Relaxed crystal structures

MgCdFe4O8 (F-43m), relaxed in r2SCAN+U:
{"group": "F-43m", "cell": {"a": 8.608}, "sites": [["Mg", "4a", 0, 0, 0], ["Cd", "4c", 0.25, 0.25, 0.25], ["Fe", "16e", 0.6257, 0.6257, 0.6257], ["O", "16e", 0.3923, 0.3923, 0.3923], ["O", "16e", 0.8648, 0.8648, 0.8648]]}

Cd2FeO4 (Pbam), relaxed in r2SCAN+U:
{"group": "Pbam", "cell": {"a": 5.558, "b": 9.448, "c": 3.112}, "sites": [["Fe", "2a", 0, 0, 0], ["Cd", "4h", 0.0673, 0.3267, 0.5], ["O", "4h", 0.225, 0.0448, 0.5], ["O", "4g", 0.3793, 0.3163, 0]]}

Mg2FeO4 (I41/amd), relaxed in r2SCAN+U:
{"group": "I4_1/amd", "origin": 2, "cell": {"a": 5.958, "c": 8.2}, "sites": [["Fe", "4a", 0, 0.75, 0.125], ["Mg", "8d", 0, 0, 0.5], ["O", "16h", 0, 0.4899, 0.2482]]}

Cd3FeO5 (P1), relaxed in r2SCAN+U:
{"group": "P1", "cell": {"a": 5.319, "b": 5.393, "c": 5.561, "alpha": 84.67, "beta": 62.52, "gamma": 61.68}, "sites": [["Cd", "1a", 0, 0, 0], ["Cd", "1a", 0.1159, 0.3459, 0.435], ["Cd", "1a", 0.6708, 0.0221, 0.6456], ["Fe", "1a", 0.5466, 0.6712, 0.2264], ["O", "1a", 0.1756, 0.9104, 0.5558], ["O", "1a", 0.3953, 0.0007, 0.0615], ["O", "1a", 0.563, 0.3468, 0.3859], ["O", "1a", 0.7971, 0.4528, 0.8931], ["O", "1a", 0.8608, 0.7183, 0.281]]}

Mg2FeO4 (C2/m), relaxed in r2SCAN+U:
{"group": "C2/m", "cell": {"a": 5.98, "b": 8.265, "c": 2.974, "beta": 91.9}, "sites": [["Fe", "2a", 0, 0, 0], ["Mg", "4f", 0.25, 0.25, 0.5], ["O", "4i", 0.2165, 0, 0.4545], ["O", "4g", 0, 0.2288, 0]]}

Mg2FeO4 (C2/c), relaxed in r2SCAN+U:
{"group": "I2/a", "cell": {"a": 6.027, "b": 8.255, "c": 5.939, "beta": 93.35}, "sites": [["Mg", "4e", 0.25, 0.8591, 0], ["Fe", "4b", 0, 0.5, 0], ["Mg", "4d", 0.25, 0.25, 0.25], ["O", "8f", 0.4834, 0.2759, 0.0097], ["O", "8f", 0.2706, 1.0012, 0.2718]]}

MgCdFeO4 (C2/c), relaxed in r2SCAN+U:
{"group": "I2/a", "cell": {"a": 6.231, "b": 8.542, "c": 6.147, "beta": 94.42}, "sites": [["Cd", "4e", 0.25, 0.8581, 0], ["Fe", "4b", 0, 0.5, 0], ["Mg", "4d", 0.25, 0.25, 0.25], ["O", "8f", 0.4698, 0.2836, 0.0158], ["O", "8f", 0.2697, 0.0065, 0.2857]]}

Cd2FeO4 (C2/c), relaxed in r2SCAN+U:
{"group": "I2/a", "cell": {"a": 6.297, "b": 9.234, "c": 6.257, "beta": 93.3}, "sites": [["Cd", "4e", 0.25, 0.86, 0], ["Fe", "4b", 0, 0.5, 0], ["Cd", "4d", 0.25, 0.25, 0.25], ["O", "8f", 0.4963, 0.2998, 0.0108], ["O", "8f", 0.2765, 1.0021, 0.2846]]}

Cd2FeO4 (P21/c), relaxed in r2SCAN+U:
{"group": "P2_1/a", "cell": {"a": 5.529, "b": 9.504, "c": 3.135, "beta": 92.56}, "sites": [["Fe", "2a", 0, 0, 0], ["Cd", "4e", 0.0685, 0.3251, 0.486], ["O", "4e", 0.2256, 0.0431, 0.4465], ["O", "4e", 0.3796, 0.316, -0.0071]]}

Mg3Fe3O8 (C2/m), relaxed in r2SCAN+U:
{"group": "I2/m", "cell": {"a": 5.865, "b": 5.862, "c": 8.48, "beta": 90.41}, "sites": [["Fe", "2a", 0, 0, 0], ["Mg", "2d", 0.5, 0, 0], ["Mg", "4f", 0.25, 0.25, 0.75], ["Fe", "4i", 0.2651, 0, 0.3691], ["O", "4i", 0.9968, 0, 0.2478], ["O", "4i", 0.5143, 0, 0.2389], ["O", "8j", 0.2292, 0.2282, 0.9963]]}

MgCd2Fe3O8 (C2/m), relaxed in r2SCAN+U:
{"group": "I2/m", "cell": {"a": 6.105, "b": 6.058, "c": 8.92, "beta": 90.21}, "sites": [["Fe", "2a", 0, 0, 0], ["Mg", "2d", 0.5, 0, 0], ["Fe", "4f", 0.25, 0.25, 0.75], ["Cd", "4i", 0.2651, 0, 0.3745], ["O", "4i", 0.9703, 0, 0.243], ["O", "4i", 0.5379, 0, 0.2282], ["O", "8j", 0.2251, 0.2117, 0.9819]]}

Mg3Fe3O8 (Imm2), relaxed in r2SCAN+U:
{"group": "Imm2", "cell": {"a": 5.964, "b": 5.994, "c": 8.245}, "sites": [["Mg", "2a", 0, 0, 0], ["Mg", "4c", 0.2525, 0, 0.3838], ["Fe", "2b", 0, 0.5, 0.2682], ["Fe", "4d", 0, 0.2548, 0.6372], ["O", "4c", 0.2363, 0, 0.6351], ["O", "4c", 0.2722, 0, 0.1363], ["O", "4d", 0, 0.2389, 0.4003], ["O", "4d", 0, 0.2673, 0.8651]]}
